Relaxed structures: P-62m Pd2Si(10-10) on F-43m BeS(110)

3 cells of Pd2Si(10-10) on 4 of BeS(110), with [0001] along [1-10]; the film is strained by +0.3% and −1.5% in the plane and +0.9% along its normal. The learned potential PET-MAD placed the film on the substrate, for up to three pairs of terminations. DFT then relaxed up to 6 Å on each side of the interface, with the rest of the substrate held and the rest of the film rigid, and the same atoms of each slab alone.

The interface (44 Be, 54 Pd, 44 S and 27 Si atoms), relaxed in r2SCAN+rVV10:
169
Lattice="3.4399 0 0 0 19.4589 0 0 0 48" pbc="T T F"
S 1.717 3.59 6.782
S 1.717 8.455 6.782
S 1.717 13.319 6.782
S 1.717 18.184 6.782
Be 3.438 4.526 7.273
Be 3.438 9.39 7.273
Be 3.438 14.255 7.273
Be 3.438 19.12 7.273
Be 1.722 2.434 8.532
Be 1.722 7.299 8.532
Be 1.722 12.164 8.532
Be 1.722 17.029 8.532
S 0.002 1.22 8.589
S 0.002 6.085 8.589
S 0.002 10.949 8.589
S 0.002 15.814 8.589
S 1.72 3.641 10.287
Be 0.001 4.861 10.318
S 1.72 8.506 10.287
Be 0.001 9.726 10.318
S 1.72 13.371 10.287
Be 0.001 14.591 10.318
S 1.72 18.235 10.287
Be 0.001 19.455 10.318
S 0 1.216 12.011
Be 1.72 2.432 12.011
S 0 6.081 12.011
Be 1.72 7.297 12.011
S 0 10.946 12.011
Be 1.72 12.162 12.011
S 0 15.81 12.011
Be 1.72 17.026 12.011
Be 0 0 13.731
S 1.72 3.649 13.731
Be 0 4.865 13.731
S 1.72 8.513 13.731
Be 0 9.729 13.731
S 1.72 13.378 13.731
Be 0 14.594 13.731
S 1.72 18.243 13.731
S 0 1.216 15.451
Be 1.72 2.432 15.451
S 0 6.081 15.451
Be 1.72 7.297 15.451
S 0 10.946 15.451
Be 1.72 12.162 15.451
S 0 15.81 15.451
Be 1.72 17.026 15.451
Be 0 0 17.171
S 1.72 3.649 17.171
Be 0 4.865 17.171
S 1.72 8.513 17.171
Be 0 9.729 17.171
S 1.72 13.378 17.171
Be 0 14.594 17.171
S 1.72 18.243 17.171
S 0 1.216 18.891
Be 1.72 2.432 18.891
S 0 6.081 18.891
Be 1.72 7.297 18.891
S 0 10.946 18.891
Be 1.72 12.162 18.891
S 0 15.81 18.891
Be 1.72 17.026 18.891
S 1.72 3.688 20.604
Be 0 4.903 20.647
S 1.72 8.488 20.627
Be 0 9.711 20.582
S 1.72 13.416 20.566
Be 0 14.615 20.624
S 1.72 18.204 20.609
Be 0 19.415 20.595
Be 1.72 2.383 22.222
S 0.001 11.009 22.197
Be 1.721 12.195 22.24
S 0.001 1.224 22.285
Be 1.72 16.951 22.34
Be 1.72 7.295 22.364
S 0.001 15.738 22.408
S 0.001 6.098 22.461
S 1.721 18.29 23.926
S 1.721 3.535 23.985
S 1.721 8.77 23.992
Be 0.001 9.988 23.961
Be 0.001 19.422 23.951
S 1.721 13.178 24.053
Be 0.001 14.371 24.074
Be 0.001 4.799 24.156
Pd 1.722 11.014 25.526
Pd 1.722 4.883 25.968
Pd 1.721 17.095 25.984
Si 1.722 2.338 26.125
Si 0.001 15.391 26.228
Pd 0.002 0.648 26.3
Si 1.721 8.729 26.304
Pd 0.002 6.993 26.526
Pd 0.002 12.954 26.606
Pd 0.002 10.041 27.593
Pd 0.002 3.592 27.71
Si 1.722 12.041 27.978
Pd 0.002 16.935 28.05
Si 1.722 18.573 28.062
Si 1.723 5.564 28.171
Pd 1.722 14.589 28.159
Pd 1.722 1.443 28.446
Pd 1.722 7.941 28.562
Pd 0.002 12.832 29.785
Pd 1.722 10.581 29.904
Si 0.002 15.254 29.939
Pd 0.002 19.206 29.947
Si 0.002 2.272 29.959
Pd 1.722 3.978 29.958
Pd 0.002 6.207 30.01
Si 0.002 8.848 29.992
Pd 1.722 16.951 30.089
Pd 1.722 1.431 31.462
Pd 1.722 7.918 31.462
Pd 1.722 14.404 31.462
Si 1.721 5.533 31.843
Si 1.721 12.02 31.843
Si 1.721 18.506 31.843
Pd 0.002 3.581 32.18
Pd 0.002 10.067 32.18
Pd 0.002 16.554 32.18
Pd 0.002 0.34 33.392
Pd 0.002 6.826 33.392
Pd 0.002 13.312 33.392
Si 1.721 2.289 33.729
Si 1.721 8.776 33.729
Si 1.721 15.262 33.729
Pd 1.723 4.677 34.109
Pd 1.723 11.164 34.109
Pd 1.723 17.65 34.109
Pd 1.722 0.76 35.612
Pd 0.002 2.972 35.611
Si 0.003 5.529 35.612
Pd 1.722 7.246 35.612
Pd 0.002 9.458 35.611
Si 0.003 12.015 35.612
Pd 1.722 13.733 35.612
Pd 0.002 15.944 35.611
Si 0.003 18.501 35.612
Pd 1.722 4.673 37.116
Pd 1.722 11.159 37.116
Pd 1.722 17.646 37.116
Si 1.724 2.277 37.471
Si 1.724 8.763 37.471
Si 1.724 15.249 37.471
Pd 0.002 0.341 37.793
Pd 0.002 6.827 37.793
Pd 0.002 13.314 37.793
Pd 0.002 3.512 38.993
Pd 0.002 9.998 38.993
Pd 0.002 16.484 38.993
Si 1.721 5.438 39.398
Si 1.721 11.925 39.398
Si 1.721 18.411 39.398
Pd 1.722 1.385 39.724
Pd 1.722 7.871 39.724
Pd 1.722 14.358 39.724
Pd 0.001 6.099 40.941
Pd 0.001 12.585 40.941
Pd 0.001 19.072 40.941
Si 0.003 2.154 41.195
Si 0.003 8.641 41.195
Si 0.003 15.127 41.195
Pd 1.722 3.808 41.252
Pd 1.722 10.295 41.252
Pd 1.722 16.781 41.252

The strained slab of P-62m Pd2Si(10-10) alone (54 Pd and 27 Si atoms), relaxed in r2SCAN+rVV10:
81
Lattice="3.4399 0 0 0 19.4589 0 0 0 28.8" pbc="T T F"
Pd 1.723 10.901 6.667
Pd 1.723 4.683 6.776
Pd 1.724 16.854 6.782
Si 1.725 2.339 7.201
Si 1.724 8.649 7.162
Si 0.004 15.261 7.152
Pd 0.004 6.913 7.387
Pd 0.003 0.325 7.456
Pd 0.004 12.927 7.498
Pd 0.004 3.562 8.665
Pd 0.004 10.024 8.657
Si 1.723 18.576 8.826
Si 1.726 5.518 8.938
Si 1.724 11.977 8.884
Pd 0.004 16.939 8.858
Pd 1.724 14.52 9.101
Pd 1.724 1.439 9.407
Pd 1.724 7.882 9.422
Pd 0.004 12.799 10.715
Pd 1.724 4.02 10.849
Pd 1.724 10.555 10.849
Si 0.004 15.267 10.806
Si 0.004 2.297 10.873
Pd 0.004 6.211 10.884
Si 0.004 8.797 10.864
Pd 1.724 16.97 10.919
Pd 0.004 19.189 10.874
Pd 1.724 1.441 12.34
Pd 1.724 7.928 12.34
Pd 1.724 14.414 12.34
Si 1.723 5.543 12.721
Si 1.723 12.029 12.721
Si 1.723 18.516 12.721
Pd 0.004 3.591 13.058
Pd 0.004 10.077 13.058
Pd 0.004 16.564 13.058
Pd 0.005 0.349 14.27
Pd 0.005 6.836 14.27
Pd 0.005 13.322 14.27
Si 1.724 2.299 14.607
Si 1.724 8.785 14.607
Si 1.724 15.272 14.607
Pd 1.726 4.687 14.987
Pd 1.726 11.173 14.987
Pd 1.726 17.66 14.987
Pd 1.725 0.77 16.49
Pd 0.004 2.982 16.489
Si 0.005 5.538 16.49
Pd 1.725 7.256 16.49
Pd 0.004 9.468 16.489
Si 0.005 12.025 16.49
Pd 1.725 13.743 16.49
Pd 0.004 15.954 16.489
Si 0.005 18.511 16.49
Pd 1.724 4.683 17.994
Pd 1.724 11.169 17.994
Pd 1.724 17.656 17.994
Si 1.726 2.287 18.348
Si 1.726 8.773 18.348
Si 1.726 15.259 18.348
Pd 0.004 0.351 18.67
Pd 0.004 6.837 18.67
Pd 0.004 13.323 18.67
Pd 0.004 3.522 19.871
Pd 0.004 10.008 19.871
Pd 0.004 16.494 19.871
Si 1.723 5.448 20.276
Si 1.723 11.935 20.276
Si 1.723 18.421 20.276
Pd 1.724 1.395 20.602
Pd 1.724 7.881 20.602
Pd 1.724 14.367 20.602
Pd 0.003 6.109 21.819
Pd 0.003 12.595 21.819
Pd 0.003 19.081 21.819
Si 0.005 2.164 22.073
Pd 1.724 3.818 22.13
Si 0.005 8.65 22.073
Pd 1.724 10.304 22.13
Si 0.005 15.137 22.073
Pd 1.724 16.791 22.13

The interface (44 Be, 54 Pd, 44 S and 27 Si atoms), relaxed in r2SCAN+rVV10:
169
Lattice="3.4399 0 0 0 19.4589 0 0 0 48" pbc="T T F"
S 1.717 3.59 6.705
S 1.717 8.455 6.705
S 1.717 13.319 6.705
S 1.717 18.184 6.705
Be 3.438 4.526 7.196
Be 3.438 9.39 7.196
Be 3.438 14.255 7.196
Be 3.438 19.12 7.196
S 0.002 1.22 8.512
Be 1.722 2.434 8.455
S 0.002 6.085 8.512
Be 1.722 7.299 8.455
S 0.002 10.949 8.512
Be 1.722 12.164 8.455
S 0.002 15.814 8.512
Be 1.722 17.029 8.455
S 1.72 3.641 10.21
Be 0.001 4.861 10.241
S 1.72 8.506 10.21
Be 0.001 9.726 10.241
S 1.72 13.371 10.21
Be 0.001 14.591 10.241
S 1.72 18.235 10.21
Be 0.001 19.455 10.241
S 0 1.216 11.934
Be 1.72 2.432 11.934
S 0 6.081 11.934
Be 1.72 7.297 11.934
S 0 10.946 11.934
Be 1.72 12.162 11.934
S 0 15.81 11.934
Be 1.72 17.026 11.934
Be 0 0 13.654
S 1.72 3.649 13.654
Be 0 4.865 13.654
S 1.72 8.513 13.654
Be 0 9.729 13.654
S 1.72 13.378 13.654
Be 0 14.594 13.654
S 1.72 18.243 13.654
S 0 1.216 15.374
Be 1.72 2.432 15.374
S 0 6.081 15.374
Be 1.72 7.297 15.374
S 0 10.946 15.374
Be 1.72 12.162 15.374
S 0 15.81 15.374
Be 1.72 17.026 15.374
Be 0 0 17.094
S 1.72 3.649 17.094
Be 0 4.865 17.094
S 1.72 8.513 17.094
Be 0 9.729 17.094
S 1.72 13.378 17.094
Be 0 14.594 17.094
S 1.72 18.243 17.094
S 0 1.216 18.814
Be 1.72 2.432 18.814
S 0 6.081 18.814
Be 1.72 7.297 18.814
S 0 10.946 18.814
Be 1.72 12.162 18.814
S 0 15.81 18.814
Be 1.72 17.026 18.814
S 1.721 3.638 20.535
Be 0.001 4.841 20.499
S 1.72 8.537 20.497
S 1.72 13.35 20.532
Be 0.001 14.579 20.526
S 1.721 18.292 20.517
Be 0.001 0.048 20.553
Be 0 9.738 20.553
S 0.001 6.11 22.161
Be 1.721 7.284 22.151
Be 1.72 12.071 22.239
S 0.001 15.888 22.204
Be 1.721 17.059 22.192
S 0.003 1.278 22.308
Be 1.723 2.487 22.313
S 0 10.873 22.354
Be 0.004 4.901 23.795
S 1.72 13.462 23.754
Be 0.001 14.561 23.782
S 1.72 8.347 23.909
Be 0.003 19.392 23.885
S 1.724 3.79 24.003
S 1.723 18.222 23.953
Be 0 9.553 24.061
Pd 1.716 6.745 25.834
Pd 1.717 0.134 25.965
Pd 1.717 13.04 26.066
Si 3.437 1.758 26.261
Pd 3.436 4.219 26.306
Si 3.437 14.781 26.315
Si 3.437 8.362 26.354
Pd 3.437 10.679 26.436
Pd 3.436 17.185 26.481
Pd 1.716 2.48 27.874
Si 1.716 4.98 27.875
Si 1.717 11.454 27.996
Pd 1.717 15.432 27.986
Si 1.716 17.947 28.013
Pd 3.437 6.647 28.057
Pd 1.717 8.926 28.066
Pd 3.436 0.216 28.175
Pd 3.437 13.168 28.199
Pd 3.436 4.08 29.46
Pd 3.437 10.578 29.511
Pd 3.436 17.062 29.512
Si 3.437 8.198 29.933
Si 3.437 1.755 29.971
Si 3.436 14.717 29.974
Pd 1.717 6.169 30.264
Pd 1.717 19.137 30.325
Pd 1.717 12.63 30.354
Pd 1.717 3.018 31.455
Pd 1.717 9.505 31.455
Pd 1.717 15.991 31.455
Si 3.436 4.968 31.791
Si 3.436 11.454 31.791
Si 3.436 17.941 31.791
Pd 3.438 0.87 32.171
Pd 3.438 7.356 32.171
Pd 3.438 13.842 32.171
Si 1.717 1.721 33.674
Pd 3.437 3.439 33.674
Pd 1.716 5.651 33.673
Si 1.717 8.207 33.674
Pd 3.437 9.925 33.674
Pd 1.716 12.137 33.673
Si 1.717 14.694 33.674
Pd 3.437 16.412 33.674
Pd 1.716 18.623 33.673
Pd 3.436 0.867 35.175
Pd 3.436 7.353 35.175
Pd 3.436 13.84 35.175
Si 3.435 4.969 35.557
Si 3.435 11.455 35.557
Si 3.435 17.941 35.557
Pd 1.716 3.017 35.893
Pd 1.716 9.503 35.893
Pd 1.716 15.989 35.893
Pd 1.716 6.192 37.032
Pd 1.716 12.678 37.032
Pd 1.716 19.165 37.032
Si 0.001 1.744 37.402
Si 0.001 8.23 37.402
Si 0.001 14.717 37.402
Pd 3.435 4.101 37.825
Pd 3.435 10.587 37.825
Pd 3.435 17.073 37.825
Pd 3.435 0.178 39.187
Pd 3.435 6.665 39.187
Pd 3.435 13.151 39.187
Pd 1.714 2.461 39.355
Si 1.715 4.962 39.378
Pd 1.714 8.947 39.355
Si 1.715 11.449 39.378
Pd 1.714 15.434 39.355
Si 1.715 17.935 39.378
Pd 3.434 4.186 40.87
Pd 3.434 10.672 40.87
Pd 3.434 17.158 40.87
Si 3.434 1.779 41.073
Si 3.434 8.266 41.073
Si 3.434 14.752 41.073
Pd 1.712 0.147 41.342
Pd 1.712 6.633 41.342
Pd 1.712 13.119 41.342

The strained slab of P-62m Pd2Si(10-10) alone (54 Pd and 27 Si atoms), relaxed in r2SCAN+rVV10:
81
Lattice="3.4399 0 0 0 19.4589 0 0 0 28.8" pbc="T T F"
Pd 1.718 0.232 6.747
Pd 1.718 6.718 6.747
Pd 1.718 13.205 6.746
Si 3.438 1.859 7.003
Si 3.438 8.345 7.003
Si 3.438 14.832 7.002
Pd 3.437 4.245 7.218
Pd 3.437 10.731 7.218
Pd 3.437 17.218 7.217
Pd 1.718 2.512 8.718
Si 1.718 5.041 8.69
Pd 1.717 8.999 8.718
Si 1.718 11.528 8.689
Pd 1.717 15.485 8.717
Si 1.718 18.014 8.69
Pd 3.438 0.256 8.894
Pd 3.438 6.743 8.894
Pd 3.438 13.229 8.893
Pd 3.438 4.139 10.228
Pd 3.438 10.626 10.229
Pd 3.438 17.111 10.228
Si 0 1.792 10.688
Si 0 8.278 10.688
Si 0.001 14.764 10.687
Pd 1.718 6.201 11.047
Pd 1.718 12.689 11.046
Pd 1.718 19.173 11.048
Pd 1.718 3.066 12.181
Pd 1.718 9.553 12.181
Pd 1.718 16.039 12.181
Si 3.437 5.016 12.518
Si 3.437 11.502 12.518
Si 3.437 17.989 12.518
Pd 3.439 0.918 12.898
Pd 3.439 7.404 12.898
Pd 3.439 13.89 12.898
Si 1.719 1.769 14.401
Pd 3.438 3.487 14.401
Pd 1.718 5.699 14.4
Si 1.719 8.256 14.401
Pd 3.438 9.973 14.401
Pd 1.718 12.185 14.4
Si 1.719 14.742 14.401
Pd 3.438 16.46 14.401
Pd 1.718 18.671 14.4
Pd 3.438 0.915 15.902
Pd 3.438 7.402 15.902
Pd 3.438 13.888 15.902
Si 3.437 5.017 16.284
Si 3.437 11.503 16.284
Si 3.437 17.989 16.284
Pd 1.718 3.065 16.62
Pd 1.718 9.551 16.62
Pd 1.718 16.037 16.62
Pd 1.718 6.24 17.759
Pd 1.718 12.726 17.759
Pd 1.718 19.213 17.759
Si 0.003 1.792 18.129
Si 0.003 8.278 18.129
Si 0.003 14.765 18.129
Pd 3.437 4.149 18.552
Pd 3.437 10.635 18.552
Pd 3.437 17.122 18.552
Pd 3.436 0.226 19.914
Pd 3.436 6.713 19.914
Pd 3.436 13.199 19.914
Pd 1.716 2.509 20.082
Si 1.716 5.01 20.105
Pd 1.716 8.996 20.082
Si 1.716 11.497 20.105
Pd 1.716 15.482 20.082
Si 1.716 17.983 20.105
Pd 3.436 4.234 21.596
Pd 3.436 10.72 21.596
Pd 3.436 17.206 21.596
Si 3.436 1.828 21.799
Si 3.436 8.314 21.799
Si 3.436 14.8 21.799
Pd 1.714 0.195 22.069
Pd 1.714 6.681 22.069
Pd 1.714 13.167 22.069

The interface (44 Be, 54 Pd, 44 S and 27 Si atoms), relaxed in r2SCAN+rVV10:
169
Lattice="3.4399 0 0 0 19.4589 0 0 0 48" pbc="T T F"
S 1.717 3.59 6.673
S 1.717 8.455 6.673
S 1.717 13.319 6.673
S 1.717 18.184 6.673
Be 3.438 4.526 7.165
Be 3.438 9.39 7.165
Be 3.438 14.255 7.165
Be 3.438 19.12 7.165
Be 1.722 2.434 8.423
Be 1.722 7.299 8.423
Be 1.722 12.164 8.423
Be 1.722 17.029 8.423
S 0.002 1.22 8.481
S 0.002 6.085 8.481
S 0.002 10.949 8.481
S 0.002 15.814 8.481
S 1.72 3.641 10.179
Be 0.001 4.861 10.21
S 1.72 8.506 10.179
Be 0.001 9.726 10.21
S 1.72 13.371 10.179
Be 0.001 14.591 10.21
S 1.72 18.235 10.179
Be 0.001 19.455 10.21
S 0 1.216 11.903
Be 1.72 2.432 11.903
S 0 6.081 11.903
Be 1.72 7.297 11.903
S 0 10.946 11.903
Be 1.72 12.162 11.903
S 0 15.81 11.903
Be 1.72 17.026 11.903
Be 0 0 13.623
S 1.72 3.649 13.623
Be 0 4.865 13.623
S 1.72 8.513 13.623
Be 0 9.729 13.623
S 1.72 13.378 13.623
Be 0 14.594 13.623
S 1.72 18.243 13.623
S 0 1.216 15.343
Be 1.72 2.432 15.343
S 0 6.081 15.343
Be 1.72 7.297 15.343
S 0 10.946 15.343
Be 1.72 12.162 15.343
S 0 15.81 15.343
Be 1.72 17.026 15.343
Be 0 0 17.063
S 1.72 3.649 17.063
Be 0 4.865 17.063
S 1.72 8.513 17.063
Be 0 9.729 17.063
S 1.72 13.378 17.063
Be 0 14.594 17.063
S 1.72 18.243 17.063
S 0 1.216 18.782
Be 1.72 2.432 18.782
S 0 6.081 18.782
Be 1.72 7.297 18.782
S 0 10.946 18.782
Be 1.72 12.162 18.782
S 0 15.81 18.782
Be 1.72 17.026 18.782
S 1.735 3.638 20.509
Be 0.026 4.851 20.521
S 1.756 8.5 20.504
Be 0.032 9.726 20.509
S 1.711 13.392 20.482
Be 3.417 14.597 20.48
S 1.694 18.249 20.464
Be 3.421 19.453 20.483
S 3.421 1.177 22.205
Be 1.728 2.377 22.207
Be 1.815 7.237 22.21
S 0.056 11.014 22.227
Be 1.767 12.178 22.171
S 3.331 15.839 22.167
Be 1.599 17.029 22.15
S 0.101 6.028 22.298
S 1.848 8.605 23.769
Be 0.118 9.701 23.848
Be 0.21 4.682 23.949
S 1.618 13.464 23.869
Be 3.405 14.685 23.854
S 1.516 18.136 23.881
Be 3.23 19.358 23.853
S 1.925 3.487 23.97
Pd 2.484 1.565 25.773
Si 0.653 6.269 26.049
Pd 2.372 7.947 25.982
Pd 2.499 14.548 26
Si 0.767 12.757 26.093
Si 0.744 19.432 26.114
Pd 0.702 10.29 26.25
Pd 0.781 16.866 26.196
Pd 0.707 3.815 26.36
Pd 2.468 12.03 27.533
Pd 2.418 5.606 27.604
Pd 2.465 18.632 27.563
Si 2.541 16.183 27.811
Si 2.449 3.176 27.937
Si 2.442 9.595 27.893
Pd 0.737 1.346 28.194
Pd 0.691 7.766 28.221
Pd 0.752 14.171 28.235
Pd 0.718 4.497 29.495
Pd 0.731 10.971 29.459
Pd 0.731 17.524 29.462
Si 2.443 6.481 29.828
Si 2.45 12.953 29.79
Si 2.471 19.45 29.827
Pd 2.458 15.354 30.115
Pd 2.45 2.35 30.198
Pd 2.442 8.844 30.191
Pd 0.729 0.665 31.669
Si 0.73 3.222 31.669
Pd 2.449 4.94 31.67
Pd 0.729 7.152 31.669
Si 0.73 9.709 31.669
Pd 2.449 11.427 31.67
Pd 0.729 13.638 31.669
Si 0.73 16.195 31.669
Pd 2.449 17.913 31.67
Pd 2.449 2.368 33.171
Pd 2.449 8.855 33.171
Pd 2.449 15.341 33.171
Si 2.448 6.47 33.552
Si 2.448 12.956 33.552
Si 2.448 19.443 33.552
Pd 0.729 4.518 33.889
Pd 0.729 11.004 33.889
Pd 0.729 17.491 33.889
Pd 0.729 1.276 35.101
Pd 0.729 7.763 35.101
Pd 0.729 14.249 35.101
Si 2.448 3.226 35.438
Si 2.448 9.713 35.438
Si 2.448 16.199 35.438
Pd 2.45 5.614 35.818
Pd 2.45 12.101 35.818
Pd 2.45 18.587 35.818
Si 0.73 -0.002 37.279
Pd 2.449 1.716 37.339
Pd 0.729 3.896 37.273
Si 0.73 6.485 37.279
Pd 2.449 8.202 37.339
Pd 0.729 10.382 37.273
Si 0.73 12.971 37.279
Pd 2.449 14.688 37.339
Pd 0.729 16.868 37.273
Pd 2.448 5.578 38.728
Pd 2.448 12.064 38.728
Pd 2.448 18.551 38.728
Si 2.454 3.226 39.238
Si 2.454 9.712 39.238
Si 2.454 16.198 39.238
Pd 0.728 1.195 39.532
Pd 0.728 7.682 39.532
Pd 0.728 14.168 39.532
Pd 0.731 4.686 40.736
Pd 0.731 11.172 40.736
Pd 0.731 17.658 40.736
Si 2.45 0.018 40.968
Si 2.45 6.504 40.968
Si 2.45 12.991 40.968
Pd 2.446 2.391 41.382
Pd 2.446 8.878 41.382
Pd 2.446 15.364 41.382

The strained slab of P-62m Pd2Si(10-10) alone (54 Pd and 27 Si atoms), relaxed in r2SCAN+rVV10:
81
Lattice="3.4399 0 0 0 19.4589 0 0 0 28.8" pbc="T T F"
Pd 2.46 1.467 6.684
Pd 2.459 7.953 6.683
Pd 2.459 14.44 6.685
Si 0.74 6.287 6.782
Si 0.74 12.774 6.783
Si 0.74 19.26 6.783
Pd 0.74 3.775 7.064
Pd 0.74 10.261 7.063
Pd 0.74 16.748 7.064
Pd 2.46 5.551 8.251
Pd 2.46 12.037 8.251
Pd 2.46 18.524 8.252
Si 2.46 3.083 8.574
Si 2.46 9.57 8.573
Si 2.461 16.056 8.574
Pd 0.74 1.174 8.952
Pd 0.74 7.66 8.952
Pd 0.74 14.145 8.953
Pd 0.74 4.475 10.167
Pd 0.74 10.961 10.168
Pd 0.74 17.446 10.167
Si 2.46 6.429 10.509
Si 2.46 12.916 10.509
Si 2.46 19.402 10.51
Pd 2.46 2.329 10.862
Pd 2.46 8.815 10.862
Pd 2.46 15.301 10.862
Pd 0.74 0.632 12.363
Si 0.741 3.189 12.364
Pd 2.46 4.906 12.364
Pd 0.74 7.118 12.363
Si 0.741 9.675 12.364
Pd 2.46 11.393 12.364
Pd 0.74 13.604 12.363
Si 0.741 16.161 12.364
Pd 2.46 17.879 12.364
Pd 2.459 2.334 13.865
Pd 2.459 8.821 13.865
Pd 2.459 15.307 13.865
Si 2.459 6.436 14.247
Si 2.459 12.922 14.247
Si 2.459 19.409 14.247
Pd 0.74 4.484 14.583
Pd 0.74 10.971 14.583
Pd 0.74 17.457 14.583
Pd 0.74 1.242 15.796
Pd 0.74 7.729 15.796
Pd 0.74 14.215 15.796
Si 2.459 3.192 16.132
Si 2.459 9.679 16.132
Si 2.459 16.165 16.132
Pd 2.461 5.58 16.512
Pd 2.461 12.067 16.512
Pd 2.461 18.553 16.512
Pd 2.46 1.682 18.034
Pd 0.74 3.862 17.968
Si 0.741 6.451 17.973
Pd 2.46 8.168 18.034
Pd 0.74 10.348 17.968
Si 0.741 12.937 17.973
Pd 2.46 14.654 18.034
Pd 0.74 16.834 17.968
Si 0.741 19.423 17.973
Pd 2.459 5.544 19.422
Pd 2.459 12.03 19.422
Pd 2.459 18.517 19.422
Si 2.465 3.192 19.932
Si 2.465 9.678 19.932
Si 2.465 16.164 19.932
Pd 0.738 1.161 20.226
Pd 0.738 7.648 20.226
Pd 0.738 14.134 20.226
Pd 0.741 4.652 21.43
Pd 0.741 11.138 21.43
Pd 0.741 17.625 21.43
Si 2.461 6.47 21.662
Si 2.461 12.957 21.662
Si 2.461 19.443 21.662
Pd 2.457 2.357 22.077
Pd 2.457 8.844 22.077
Pd 2.457 15.33 22.077
